Relaxed structures from a DFT study of the etch step *Al + *NH2 + HF(g) + H2O(g) → *Al-F + H2O(g) + NH3(g) (HF turning NH2 into NH3, with H2O as the proton's relay) on AlN(0001), with NH2 on three in four of the top Al atoms and NH3 on the rest

They can include metastable forms, forms that only their symmetry keeps from distorting, and reference structures, such as a clean host or a free molecule. Many lattices were held, and may come from another functional. Learned potentials proposed many of the starting structures, and made any amorphous part.

A slab (48 Al, 1 F, 39 H, 60 N and 1 O atoms), relaxed in r2SCAN+rVV10 with the first 57 atoms held:
149
Lattice="10.7517 0 0 -5.3759 9.3113 0 0 0 27.5" pbc="T T F"
H 1.787 0.009 6
H -0.886 1.552 6
H 1.786 3.095 6
H 7.163 3.113 6
H 4.49 4.656 6
H 1.787 6.216 6
H 7.163 6.199 6
H -0.885 7.759 6
H 1.787 9.303 6
N 7.169 0.002 7.022
N 4.48 1.552 7.023
N 9.854 1.552 7.022
N 1.793 3.106 7.022
N 7.169 3.103 7.022
N -0.896 4.656 7.023
N 4.478 4.656 7.022
N -3.583 6.209 7.023
N 1.793 6.206 7.022
N -0.897 7.76 7.023
N 4.48 7.759 7.023
N -3.583 9.31 7.023
Al 3.621 0.063 7.587
Al 0.896 1.552 7.617
Al 6.199 1.552 7.587
Al 3.62 3.041 7.587
Al -1.755 3.167 7.587
Al 0.823 4.656 7.587
Al 6.272 4.656 7.617
Al -1.755 6.144 7.587
Al 3.62 6.271 7.587
Al 0.896 7.76 7.617
Al 6.199 7.759 7.587
Al 3.621 9.248 7.587
N 3.584 0 9.482
N 8.96 0 9.482
N 0.896 1.552 9.482
N 6.272 1.552 9.482
N -1.792 3.104 9.482
N 3.584 3.104 9.482
N 0.896 4.656 9.482
N 6.272 4.656 9.482
N -1.792 6.207 9.482
N 3.584 6.207 9.482
N -4.48 7.759 9.482
N 0.896 7.759 9.482
Al 1.792 0 10.07
Al 7.168 0 10.07
Al -0.896 1.552 10.07
Al 4.48 1.552 10.07
Al 1.792 3.104 10.07
Al 7.168 3.104 10.07
Al -0.896 4.656 10.07
Al 4.48 4.656 10.07
Al -3.584 6.207 10.07
Al 1.792 6.207 10.07
Al -0.896 7.759 10.07
Al 4.48 7.759 10.07
N 1.79 0.006 11.946
N 1.785 3.103 11.949
N 7.169 3.109 11.95
N 4.483 4.652 11.948
N 7.162 6.204 11.947
N -0.889 7.757 11.946
N 1.788 9.308 11.949
N -0.893 1.549 11.952
N 4.481 1.554 11.959
N -0.896 4.654 11.957
N 1.792 6.212 11.95
N 4.478 7.758 11.957
Al -1.793 9.302 12.549
Al 8.952 0.002 12.567
Al 0.895 1.554 12.579
Al 6.283 1.555 12.563
Al 3.574 3.11 12.56
Al 8.959 3.097 12.568
Al 0.9 4.661 12.566
Al 6.27 4.654 12.581
Al -1.798 6.212 12.554
Al 3.583 6.199 12.564
Al -4.475 7.762 12.554
Al 0.898 7.76 12.585
N 6.282 1.564 14.443
N 3.561 3.103 14.441
N 0.899 4.672 14.449
N -1.805 6.213 14.428
N 3.593 6.191 14.445
N -4.472 7.769 14.431
N -1.792 9.299 14.426
N 3.571 9.307 14.448
N 0.898 1.551 14.458
N -1.784 3.095 14.452
N 6.269 4.654 14.459
N 0.897 7.76 14.464
Al 4.48 1.549 14.936
Al -0.902 4.664 14.971
Al 4.482 7.755 14.965
Al 1.803 0.006 15.05
Al 7.156 0.008 15.101
Al 9.858 1.537 15.081
Al 1.767 3.111 15.078
Al 7.176 3.112 15.094
Al 4.483 4.633 15.079
Al 1.805 6.221 15.081
Al 7.159 6.211 15.059
Al -0.897 7.75 15.067
N 4.435 1.485 16.849
N 1.795 0.021 16.947
N 7.032 0.034 16.935
N 9.872 1.347 16.924
N 1.571 3.127 16.919
N 7.295 3.209 16.935
N 4.518 4.443 16.915
N -0.947 4.736 16.898
N 7.036 6.227 16.92
N 1.934 6.332 16.924
N -0.855 7.632 16.923
N 4.523 7.712 16.896
H 3.544 1.071 17.142
H 0.892 0.469 17.159
H 5.198 0.894 17.203
H 4.539 2.429 17.235
H -1.847 4.339 17.209
H 7.028 5.255 17.233
H -0.874 5.74 17.176
H 5.347 7.147 17.188
H 3.636 7.302 17.218
H -3.722 8.364 17.236
H 4.607 8.675 17.243
H 8.998 1.041 17.336
H -0.167 4.179 17.262
H -0.045 8.153 17.261
H 7.933 2.587 17.411
H 1.798 3.965 17.438
H 3.68 4.145 17.395
H 2.558 5.695 17.401
H -2.919 6.62 17.41
H -1.634 8.025 17.44
H 7.066 0.849 17.53
H -0.457 2.074 17.487
H 1.812 2.325 17.486
H 6.443 3.287 17.477
H 5.042 5.061 17.52
H 1.107 6.475 17.49
H 1.908 8.522 17.467
H 2.501 0.283 18.516
O 2.965 0.352 19.41
H 4.423 0.902 19.557
F 5.326 1.237 19.602
H 2.309 0.632 20.053

A slab (48 Al, 1 F, 34 H and 59 N atoms), relaxed in r2SCAN+rVV10 with the first 57 atoms held:
142
Lattice="10.7517 0 0 -5.3759 9.3113 0 0 0 27.5" pbc="T T F"
H 1.787 0.009 6
H -0.886 1.552 6
H 1.786 3.095 6
H 7.163 3.113 6
H 4.49 4.656 6
H 1.787 6.216 6
H 7.163 6.199 6
H -0.885 7.759 6
H 1.787 9.303 6
N 7.169 0.002 7.022
N 4.48 1.552 7.023
N 9.854 1.552 7.022
N 1.793 3.106 7.022
N 7.169 3.103 7.022
N -0.896 4.656 7.023
N 4.478 4.656 7.022
N -3.583 6.209 7.023
N 1.793 6.206 7.022
N -0.897 7.76 7.023
N 4.48 7.759 7.023
N -3.583 9.31 7.023
Al 3.621 0.063 7.587
Al 0.896 1.552 7.617
Al 6.199 1.552 7.587
Al 3.62 3.041 7.587
Al -1.755 3.167 7.587
Al 0.823 4.656 7.587
Al 6.272 4.656 7.617
Al -1.755 6.144 7.587
Al 3.62 6.271 7.587
Al 0.896 7.76 7.617
Al 6.199 7.759 7.587
Al 3.621 9.248 7.587
N 3.584 0 9.482
N 8.96 0 9.482
N 0.896 1.552 9.482
N 6.272 1.552 9.482
N -1.792 3.104 9.482
N 3.584 3.104 9.482
N 0.896 4.656 9.482
N 6.272 4.656 9.482
N -1.792 6.207 9.482
N 3.584 6.207 9.482
N -4.48 7.759 9.482
N 0.896 7.759 9.482
Al 1.792 0 10.07
Al 7.168 0 10.07
Al -0.896 1.552 10.07
Al 4.48 1.552 10.07
Al 1.792 3.104 10.07
Al 7.168 3.104 10.07
Al -0.896 4.656 10.07
Al 4.48 4.656 10.07
Al -3.584 6.207 10.07
Al 1.792 6.207 10.07
Al -0.896 7.759 10.07
Al 4.48 7.759 10.07
N 1.787 3.098 11.948
N 7.167 3.109 11.949
N 4.485 4.656 11.947
N 1.789 6.21 11.945
N 1.79 9.308 11.946
N 1.792 0.004 11.952
N -0.892 1.548 11.951
N 4.479 1.553 11.953
N -0.897 4.654 11.956
N 7.165 6.206 11.951
N -0.893 7.758 11.953
N 4.481 7.761 11.958
Al 3.582 0 12.56
Al 8.954 0.003 12.567
Al 0.895 1.55 12.585
Al 6.277 1.554 12.558
Al 3.579 3.11 12.556
Al 8.959 3.094 12.564
Al 0.901 4.655 12.56
Al 6.273 4.657 12.582
Al -1.797 6.207 12.561
Al 3.58 6.203 12.558
Al -4.475 7.762 12.569
Al 0.9 7.76 12.572
N 3.594 -0.001 14.447
N 6.278 1.555 14.432
N 3.577 3.111 14.431
N 8.965 3.091 14.444
N 0.9 4.656 14.438
N -1.793 6.208 14.448
N 3.573 6.202 14.433
N 0.895 7.762 14.449
N 3.569 9.309 14.45
N 0.897 1.545 14.466
N 6.275 4.662 14.46
N -4.475 7.766 14.453
Al 4.486 1.567 14.975
Al -0.893 4.649 14.98
Al -0.89 7.756 15.013
Al 4.473 7.75 14.979
Al 1.804 0.004 15.088
Al 7.159 0.001 15.082
Al 9.86 1.535 15.085
Al 1.788 3.105 15.073
Al 7.17 3.11 15.071
Al 4.479 4.657 15.066
Al 1.785 6.211 15.078
Al 7.162 6.211 15.095
F -0.886 7.758 16.734
N 1.999 0.065 16.926
N 7.049 0.056 16.931
N 9.898 1.372 16.936
N 4.508 1.653 16.906
N 1.699 3.108 16.931
N 7.253 3.147 16.928
N -0.911 4.57 16.919
N 4.483 4.596 16.924
N 1.81 6.221 16.931
N 7.078 6.214 16.944
N 4.474 7.734 16.911
H 1.791 2.139 17.243
H 4.501 2.662 17.172
H -1.771 4.05 17.196
H -0.06 4.052 17.213
H 5.31 7.22 17.234
H 3.615 7.263 17.239
H 4.508 8.727 17.217
H 3.665 1.192 17.271
H 5.36 1.203 17.263
H 7.237 2.188 17.281
H 3.678 5.07 17.327
H 5.275 5.127 17.285
H -0.915 5.495 17.343
H -2.679 8.748 17.307
H 0.999 8.733 17.342
H 9.075 1.722 17.414
H -0.08 1.872 17.363
H 2.467 3.58 17.398
H 6.434 3.571 17.355
H 1.623 5.331 17.381
H 7.322 5.337 17.391
H -3.14 6.934 17.415
H 1.18 6.885 17.36
H 1.187 0.037 17.531
H 7.881 0.015 17.505
